Relaxed structures: amorphous Ge13Se75S12

A learned potential made each cell by melting and quenching, and DFT then relaxed it at 0 K.

A cell of the glass, with its volume free (13 Ge, 12 S and 75 Se atoms), relaxed in r2SCAN+rVV10:
100
Lattice="14.4106 0 0 0 14.4106 0 0 0 14.4106" pbc="T T T"
Se 2.287 2.55 0.16
S 7.25 3.521 0.237
Se 6.709 5.639 0.207
Se 4.149 8.946 0.234
Se 8.825 14.391 0.186
Ge 11.182 0.166 0.506
Se 12.138 2.363 0.505
Se 2.131 7.806 0.688
Se 1.905 11.771 0.68
Se 3.148 4.513 0.956
Se 7.621 9.597 1.171
Se 5.837 2.194 1.292
S 9.861 4.985 1.364
Ge 3.927 12.56 1.75
Se 11.377 6.66 1.791
Se 9.236 11.063 2.059
Se 10.641 3.191 2.205
Se 8.265 13.214 2.163
S 11.545 13.711 2.566
Se 3.23 0.091 2.937
S 14.295 9.474 2.865
Se 0.547 3.192 3.046
Se 13.629 14.193 3.021
Se 7.184 1.672 3.187
Se 12.212 10.07 3.327
Se 4.845 11.025 3.334
Se 5.326 6.817 3.412
Se 1.195 11.061 3.602
Se 12.282 6.001 3.816
Se 13.369 1.877 4.132
Se 1.553 6.741 4.204
Se 8.857 7.903 4.373
Se 3.524 7.976 4.431
Se 2.436 3.001 4.469
Se 6.132 12.526 4.602
Ge 4.551 14.31 4.905
Se 5.841 1.916 5.085
S 9.201 4.353 5.169
Ge 10.376 6.271 5.238
Ge 6.859 6.982 5.272
Ge 1.822 4.929 5.72
Se 12.176 9.926 5.653
Se 1.722 10.491 5.862
Se 1.069 14.392 6.019
Se 12.456 12.154 6.316
Se 7.552 4.998 6.484
Se 14.034 4.459 6.582
Se 9.268 14.33 6.738
Se 5.829 8.499 6.82
Ge 0.399 12.234 6.782
Se 8.975 10.533 6.891
Se 3.228 14.302 6.928
S 3.436 5.554 7.166
Se 13.41 6.72 7.17
Se 11.133 6.533 7.535
Se 4.599 3.774 7.602
Ge 8.303 12.538 7.972
Se 7.768 8.906 8.071
Se 5.931 12.785 8.077
Se 8.687 1.667 8.223
Se 12.7 2.05 8.516
Se 1.482 8.593 8.716
Se 0.683 2.335 8.94
S 0.721 12.136 9.019
Se 2.396 10.677 9.155
Se 12.242 14.351 9.341
Se 12.501 9.514 9.587
Se 3.704 2.955 9.688
Se 8.95 4.899 10.039
Se 9.341 12.655 10.136
Se 0.928 5.41 10.195
Ge 8.749 0.521 10.344
Se 10.292 9.454 10.38
Ge 5.839 13.083 10.427
Se 3.214 4.882 10.844
Se 0.81 1.102 10.921
Se 1.038 7.598 10.896
S 3.679 13.311 10.904
Se 5.033 9.573 11.061
S 6.683 0.58 11.241
Se 6.991 4.249 11.158
Se 12.21 6.235 11.181
Se 13.468 10.739 11.34
Se 6.793 11.102 11.38
Ge 11.982 0.621 11.628
Se 10.697 4.532 11.628
S 9.922 1.543 11.937
Se 13.628 2.256 12.21
Ge 11.15 8.117 12.172
Se 5.899 5.905 12.363
Se 3.471 10.124 12.697
Se 3.994 2.02 12.942
Ge 3.761 14.062 13.033
Se 12.857 9.415 13.243
Se 12.153 13.235 13.188
Se 8.221 9.133 13.392
S 9.51 7.307 13.452
S 2.165 5.991 13.933
Se 1.538 13.745 13.858
Se 5.408 12.993 14.367

A cell of the glass, with its volume free (13 Ge, 12 S and 75 Se atoms), relaxed in r2SCAN+rVV10:
100
Lattice="14.5332 0 0 0 14.5332 0 0 0 14.5332" pbc="T T T"
Se 10.127 12.125 0.002
Se 1.071 13.56 0.095
Se 12.26 6.169 0.371
Se 4.066 5.242 0.599
Se 7.494 5.533 0.74
S 11.48 10.561 0.791
Se 6.345 10.046 0.861
Ge 4.137 9.277 1.076
Se 9.475 4.679 1.382
Se 13.772 13.772 1.527
Se 5.764 4.15 1.73
Se 2.395 10.716 1.702
Se 1.22 6.7 1.812
Se 4.672 13.976 1.908
S 1.885 2.025 2.32
Se 8.067 1.305 2.352
Ge 1.371 8.86 2.796
Se 4.492 7.691 2.878
Se 11.654 2.6 3.108
Se 8.008 12.105 3.092
Ge 0.334 0.607 3.159
Se 6.471 10.33 3.219
Ge 6.661 14.069 3.202
Ge 3.301 0.689 3.411
S 13.975 9.764 3.377
Se 11.033 13.415 3.431
Se 10.129 5.873 3.49
Se 12.566 8.032 3.486
Se 8.666 7.643 3.594
Ge 9.98 1.012 3.765
Se 2.931 8.363 4.528
S 1.756 13.972 4.467
Se 13.287 1.739 4.57
Se 4.776 1.923 4.809
Se 7.049 6.902 5.184
Se 13.988 5.356 5.398
Se 5.946 14.503 5.453
Se 12.086 13.151 5.565
Se 12.571 7.337 5.709
Se 12.225 10.844 5.763
Se 9.186 1.341 6.021
Se 7.582 11.794 6.402
S 10.215 4.633 6.613
Se 10.37 9.648 6.656
Se 1.055 10.922 6.729
Se 10.919 2.514 7.043
Se 7.495 8.075 7.135
Se 6.174 10.07 7.122
Se 2.679 2.868 7.322
Se 14.423 0.373 7.423
Se 13.791 4.118 7.357
Se 2.947 12.045 7.545
Se 9.017 12.416 8.149
Se 0.797 7.719 8.3
S 9.902 5.549 8.369
Se 4.405 7.407 8.449
S 0.182 9.828 8.425
Ge 1.766 13.891 8.522
Se 1.271 4.328 8.553
Se 3.374 1.145 8.748
S 7.247 1.495 8.687
Se 11.718 6.87 8.81
Se 12.677 14.16 8.824
Se 5.176 5.238 8.865
Se 10.754 9.005 8.913
Ge 7.736 13.94 9.429
Se 2.543 7.58 9.882
Se 5.622 13.044 10.058
Se 7.076 5.711 10.238
S 6.154 2.023 10.347
Se 0.931 12.965 10.543
Se 6.46 9.183 10.604
Se 13.786 0.074 10.88
Se 10.95 3.349 10.852
S 9.359 14.039 10.975
Se 13.659 6.066 11.234
Se 12.09 11.468 11.701
Se 6.126 7.144 11.804
Se 7.554 2.806 11.882
S 9.99 4.968 11.982
Se 2.319 1.422 12.069
Se 7.78 10.506 12.065
Ge 6.213 12.287 12.225
Se 10.599 8.321 12.257
Se 3.03 10.438 12.343
Ge 8.469 0.745 12.597
Se 11.911 2.154 12.603
Ge 11.708 6.269 12.604
Se 0.739 5.41 12.827
Se 4.322 4.442 12.894
Se 4.265 2.125 13.155
S 4.197 12.026 13.248
Se 11.735 13.227 13.209
Ge 12.158 9.745 13.331
Se 3.676 8.387 13.435
Se 14.449 9.165 13.521
Se 0.611 1.149 13.614
Se 7.004 13.879 13.831
Se 10.144 1.593 14.097
Ge 14.438 6.973 14.414

A cell of the glass, with its volume free (13 Ge, 12 S and 75 Se atoms), relaxed in r2SCAN+rVV10:
100
Lattice="14.3583 0 0 0 14.3583 0 0 0 14.3583" pbc="T T T"
Ge 11.952 7.06 0.084
Se 12.53 12.447 0.229
Se 7.402 13.756 0.739
Ge 0.483 12.561 0.9
Se 13.904 7.992 1.091
Se 6.069 2.953 1.367
Se 7.962 7.257 1.426
Se 3.151 0.19 1.603
Se 0.804 0.458 1.679
Se 10.252 1.454 1.743
Se 11.066 5.515 1.671
Se 2.851 8.076 1.733
Se 1.573 4.35 1.865
S 8.89 14.065 2.281
Se 10.444 10.111 2.402
Se 5.488 4.918 2.629
Se 0.95 11.029 2.641
Se 8.309 9.2 2.736
Se 4.862 8.449 2.902
Se 13.971 3.641 2.996
Se 7.603 5.683 3.176
Se 12.729 5.629 3.307
Se 9.841 2.844 3.572
Se 5.545 11.964 3.607
Se 12.764 13.861 3.586
Se 11.89 9.321 4.099
S 4.468 10.142 4.257
Ge 0.251 12.5 4.356
Se 2.054 6.347 4.541
Se 7.661 11.8 4.561
S 11.028 13.322 4.847
S 6.856 2.47 4.965
Se 11.599 2.716 5.146
Se 2.144 13.739 5.107
Se 4.831 3.056 5.257
Se 1.222 2.527 5.763
Se 1.907 8.271 5.903
Se 10.62 10.047 5.927
S 14.279 11.297 6.213
Ge 11.141 0.686 6.311
Ge 1.301 4.87 6.263
Se 8.212 3.759 6.368
Se 9.332 8.139 6.431
S 13.517 5.441 6.513
Se 5.635 7.402 6.498
Se 6.892 12.357 6.805
Se 4.453 1.254 6.861
Ge 1.707 12.413 7.011
S 3.512 11.107 7.315
Ge 3.465 7.435 7.502
Se 9.193 0.824 7.665
Se 2.361 1.881 7.741
Se 12.94 0.317 7.809
Se 12.827 8.698 7.803
Se 2.857 5.175 8.032
Se 6.776 4.132 8.148
Se 6.781 6.484 8.315
Ge 10.705 7.732 8.318
Se 8.358 11.385 8.318
Se 12.035 12.625 8.54
Ge 13.235 5.466 8.718
Se 10.849 5.433 8.895
Ge 9.762 13.279 8.934
S 1.299 13.199 9.09
Se 5.175 13.538 9.206
Se 14.001 7.562 9.517
Ge 3.169 10.587 9.468
Se 14.044 3.433 9.654
Se 3.634 8.29 9.726
Se 0.886 11.17 9.882
Se 9.864 8.977 10.153
Se 6.3 0.781 10.423
Se 4.409 2.314 10.552
Se 1.638 4.133 10.844
Se 4.563 11.9 10.895
Se 10.726 2.561 11.227
Se 9.338 13.846 11.219
Se 8.219 6.237 11.757
Se 7.993 11.934 11.801
Ge 10.287 7.425 11.873
Se 13.551 0.244 12.027
Se 5.063 3.929 12.059
Se 8.653 2.612 12.277
Se 12.157 6.018 12.309
S 12.698 12.585 12.401
S 1.73 8.541 12.586
Se 1.336 3.079 12.882
Se 5.179 7.299 12.919
Se 12.159 1.827 12.978
Se 6.612 9.209 13.326
Se 8.545 4.657 13.452
Se 0.064 9.485 13.677
S 2.059 12.174 13.671
Se 3.209 14.093 13.672
Se 10.452 8.797 13.79
Ge 3.556 8.697 13.916
S 4.861 10.529 13.885
Se 8.45 11.813 14.053
Se 4.349 2.944 14.169
Se 0.829 5.053 14.152

A cell of the glass, with its volume free (13 Ge, 12 S and 75 Se atoms), relaxed in r2SCAN+rVV10:
100
Lattice="14.5301 0 0 0 14.5301 0 0 0 14.5301" pbc="T T T"
Se 14.03 14.386 0.075
Se 13.092 5.217 0.245
Se 6.833 3.111 0.295
Se 8.897 6.039 0.291
Se 6.848 9.058 0.297
Se 9.659 0.507 0.511
Se 1.251 10.093 0.552
Se 5.187 7.514 0.885
Se 12.042 9.232 1.114
Se 4.342 0.389 1.247
Se 1.557 2.641 1.397
Se 1.079 7.932 1.503
Ge 7.792 1.433 1.698
Se 8.759 11.709 1.839
Ge 14.069 3.813 1.885
Se 12.168 2.445 2.252
Se 10.139 5.71 2.35
Se 6.258 14.199 2.328
Se 10.064 13.689 2.395
Se 4.739 4.24 2.879
S 9.676 10.366 3.283
Ge 2.705 3.068 3.432
Se 8.404 4.711 3.504
Se 14.526 5.39 3.607
Se 8.73 2.372 3.7
Se 3.204 10.635 3.752
Se 12.815 12.016 3.995
Se 3.295 7.146 4.092
Se 3.524 1.093 4.451
Se 5.334 11.144 4.522
Se 12.379 2.712 4.624
Se 7.119 7.723 4.572
Se 1.387 0.202 4.865
Se 1.332 4.105 5.058
Se 5.457 4.227 5.129
S 2.542 8.974 5.061
Se 8.654 10.606 5.237
Se 11.479 0.72 5.4
Ge 5.197 6.575 5.412
Se 13.466 10.215 5.36
Se 13.209 13.645 5.693
Se 7.972 14.187 5.939
Se 4.483 12.828 6.045
Se 8.619 6.897 6.184
Se 9.584 12.496 6.296
Se 14.413 6.894 6.802
S 12.007 10.1 7.003
Se 1.052 0.838 7.159
Se 6.292 13.39 7.406
Se 9.245 3.678 7.529
Se 13.08 3.379 7.596
Se 5.041 6.988 7.722
Ge 7.326 7.633 8.048
S 1.68 7.027 8.141
Se 3.015 0.154 8.165
Se 3.631 2.51 8.206
Se 6.92 9.989 8.175
Se 2.027 11.215 8.32
Ge 13.079 5.65 8.367
S 11.183 6.802 8.523
Ge 11.078 2.657 8.684
Se 12.832 11.293 8.694
Se 11.148 0.265 8.759
S 1.618 5.274 9.132
Se 5.644 2.874 9.219
Ge 9.715 5.257 9.248
Se 0.188 10.096 9.345
Se 8.626 11.048 9.365
Se 7.916 0.696 9.905
Se 7.969 6.594 10.104
Se 14.322 5.525 10.388
Ge 2.843 11.765 10.515
Se 5.058 12.658 10.52
S 0.721 1.85 10.586
Se 10.802 3.785 10.784
Se 10.006 14.413 10.759
Se 4.883 8.966 10.898
S 13.459 1.235 11.33
S 8.218 10.555 11.503
Se 5.213 2.868 11.58
Se 2.275 0.733 11.77
Se 2.836 9.708 11.758
Ge 6.015 10.854 11.811
Se 1.36 13.106 11.859
Ge 7.106 1.498 11.998
Se 3.499 6.364 12.255
S 14.031 8.006 12.619
Se 12.944 11.465 12.568
Se 1.788 5.007 13.107
Se 8.563 2.961 13.203
S 6.778 14.195 13.288
Se 13.238 1.768 13.469
S 10.284 7.033 13.488
Se 4.626 13.994 13.554
Se 5.288 5.923 13.697
Ge 13.696 9.74 14.002
Ge 0.37 6.615 14.135
Se 10.318 9.172 14.063
Se 5.701 11.026 14.187
Se 12.313 12.834 14.399

A cell of the glass, with its volume free (13 Ge, 12 S and 75 Se atoms), relaxed in r2SCAN+rVV10:
100
Lattice="14.3963 0 0 0 14.3963 0 0 0 14.3963" pbc="T T T"
Se 10.149 10.936 0.01
Ge 14.136 7.906 0.096
Se 6.948 13.078 0.218
S 0.691 5.875 0.325
Se 4.771 10.384 0.267
Se 1.361 1.865 0.392
Se 1.511 9.447 0.401
Se 6.037 1.852 0.638
Se 5.742 8.205 0.903
Se 7.15 5.343 1.044
Se 3.822 6.871 0.96
Se 7.772 0.385 1.528
Se 13.714 1.413 1.625
Se 5.56 11.909 1.8
Se 12.512 7.965 1.865
Se 5.693 3.681 1.986
S 9.636 11.805 1.967
Se 14.037 3.504 2.608
Se 0.051 11.637 2.748
Ge 8.539 5.735 2.906
Se 8.971 8.051 2.921
S 10.4 4.494 3.012
Se 14.202 7.189 3.348
Se 10.872 1.011 3.382
Se 9.235 2.647 3.638
Se 10.86 10.953 3.623
Se 1.419 13.355 3.616
Se 2.798 2.196 3.785
Se 5.831 8.956 3.967
Se 12.584 12.416 4.069
Se 5.934 1.148 4.439
Se 3.585 8.436 4.433
Se 3.253 12.226 4.54
Se 0.774 3.162 4.646
S 7.379 5.253 4.756
Se 0.255 8.763 5.028
Se 9.961 8.043 5.09
Se 12.181 1.429 5.288
Se 4.456 2.586 5.509
Se 4.087 6.593 5.832
Se 8.158 13.15 5.759
S 6.054 13.718 5.799
S 6.382 9.633 6.032
Ge 8.771 6.254 6.19
Se 2.73 11.139 6.575
Se 10.674 4.87 6.768
Se 14.101 7.33 6.861
Se 11.585 14.208 6.898
Se 0.912 0.621 6.953
Ge 5.648 7.852 7.169
Se 8.433 2.328 7.305
Se 10.631 10.934 7.303
Ge 9.279 0.12 7.402
Se 1.734 2.726 7.578
Se 14.039 3.848 8.093
Se 7.453 6.585 8.132
Se 10.779 8.705 8.056
S 3.098 12.553 8.207
Se 6.374 1.846 8.328
Se 13.093 8.582 8.527
Se 1.168 13.5 8.738
Se 4.073 5.045 8.978
Se 11.252 5.346 8.971
Se 4.457 8.905 8.95
Se 7.562 10.481 9.445
Ge 9.679 11.59 9.387
S 9.344 13.792 9.54
Se 0.475 5.261 9.715
Se 3.429 1.426 9.981
S 10.77 3.533 10.239
Ge 4.297 7.003 10.306
Se 6.883 2.923 10.415
Se 12.71 0.002 10.696
Ge 4.567 3.426 10.67
Se 6.511 13.817 10.914
Se 11.058 10.735 11.149
Se 0.497 11.017 11.263
Se 6.744 11.515 11.39
Se 0.463 3.864 11.613
Se 4.371 0.062 11.689
Se 9.716 6.816 11.679
S 2.553 7.159 11.697
Ge 12.863 12.222 11.688
Se 6.013 6.844 11.954
Ge 10.173 4.543 12.155
Se 8.925 1.399 12.329
Se 13.305 7.592 12.287
S 12.51 1.187 12.542
Se 4.012 3.773 12.97
Ge 13.683 5.348 13.03
Se 1.532 0.297 13.119
Ge 4.031 6.155 13.082
S 8.518 3.4 13.19
Se 10.697 0.514 13.601
Ge 0.773 11.347 13.61
Se 11.732 4.384 13.964
Se 9.701 7.331 14.037
Se 8.456 9.329 13.963
Se 13.066 12.359 14.076
Se 2.53 12.826 14.196

A cell of the glass, with its volume free (13 Ge, 12 S and 75 Se atoms), relaxed in r2SCAN+rVV10:
100
Lattice="14.5448 0 0 0 14.5448 0 0 0 14.5448" pbc="T T T"
Se 1.238 5.067 0.159
Se 13.601 4.227 0.254
Ge 10.087 11.053 0.662
Se 8.177 2.493 0.968
Ge 1.056 7.342 0.962
S 4.684 2.492 1.257
Se 9.716 0.697 1.36
Se 6.29 1.04 1.445
Se 13.367 7.907 1.494
Se 11.598 2.033 1.603
Se 6.189 6.759 1.625
Se 9.101 9.213 1.799
Se 5.212 10.6 1.892
S 11.375 12.412 1.861
Se 2.739 7.72 2.632
Se 12.633 5.958 2.727
Se 1.272 2.616 2.945
Ge 7.367 10.387 2.902
Se 1.367 0.299 3.035
Se 7.912 12.655 3.315
Se 6.268 5.582 3.627
Se 11.406 3.188 3.652
Ge 10.202 12.359 3.808
Se 3.438 14.187 3.921
Se 3.981 4.916 3.989
Se 4.311 10.963 4.069
S 0.369 9.707 4.318
Se 1.363 7.713 4.516
Se 9.734 7.043 4.604
S 8.232 1.347 4.807
S 7.14 9.153 4.795
S 10.664 10.417 4.808
Se 12.113 6.677 4.882
Se 4.939 8.888 4.921
Se 0.362 3.351 5.002
Se 12.924 2.151 5.132
S 4.429 3.232 5.276
Se 10.839 14.128 5.251
Se 6.427 0.67 5.791
Se 12.949 13.14 5.778
Se 2.738 13.297 6.013
Se 9.146 2.982 6.181
Se 0.596 10.572 6.307
Se 8.806 6.289 6.582
Ge 11.722 11.284 6.595
Se 8.074 11.611 6.959
Se 4.741 4.09 7.328
Se 13.253 9.64 7.416
Ge 7.343 13.799 7.51
Se 3.649 0.076 7.709
Se 2.6 4.667 7.982
Se 13.447 4.938 8.112
Se 8.711 8.149 8.054
Se 8.114 2.501 8.195
Se 4.581 10.268 8.313
Se 10.031 11.759 8.269
Se 4.052 7.979 8.442
Se 1.887 2.471 8.625
Se 11.228 4.387 8.633
Se 9.079 0.39 8.705
Se 1.71 7.978 8.769
Se 5.359 13.459 8.861
Se 12.827 1.273 8.97
Se 10.832 8.311 9.065
Ge 14.284 3.098 9.372
Se 0.7 11.774 9.675
Ge 10.718 6.171 10.115
Se 5.433 2.232 10.398
Se 11.958 12.561 10.457
Se 8.418 5.827 10.631
Ge 5.128 10.442 10.621
Se 1.372 6.821 10.765
Se 7.269 11.467 10.763
S 1.01 13.679 10.765
Ge 13.423 14.424 10.78
Se 5.386 4.52 10.922
Se 13.571 10.948 11.099
S 0.25 3.589 11.486
Se 5.324 8.233 11.473
Se 3.422 11.649 11.768
Se 12.068 6.334 12.055
Se 8.872 4.23 12.347
Se 0.438 8.362 12.264
Se 6.134 1.421 12.481
Se 11.364 2.301 12.495
Ge 12.889 4.147 12.503
Se 3.651 4.468 12.541
Se 9.666 8.81 12.704
Ge 7.889 10.418 12.793
Se 13.051 0.732 12.98
Se 2.274 1.069 13.291
S 4.606 12.733 13.359
Se 11.455 10.089 13.527
Ge 4.236 2.359 13.582
Se 5.997 9.166 13.561
Se 1.968 8.914 13.955
S 8.44 12.125 14.126
S 8.908 5.407 14.17
Se 6.646 5.306 14.403
Se 3.053 13.695 14.502
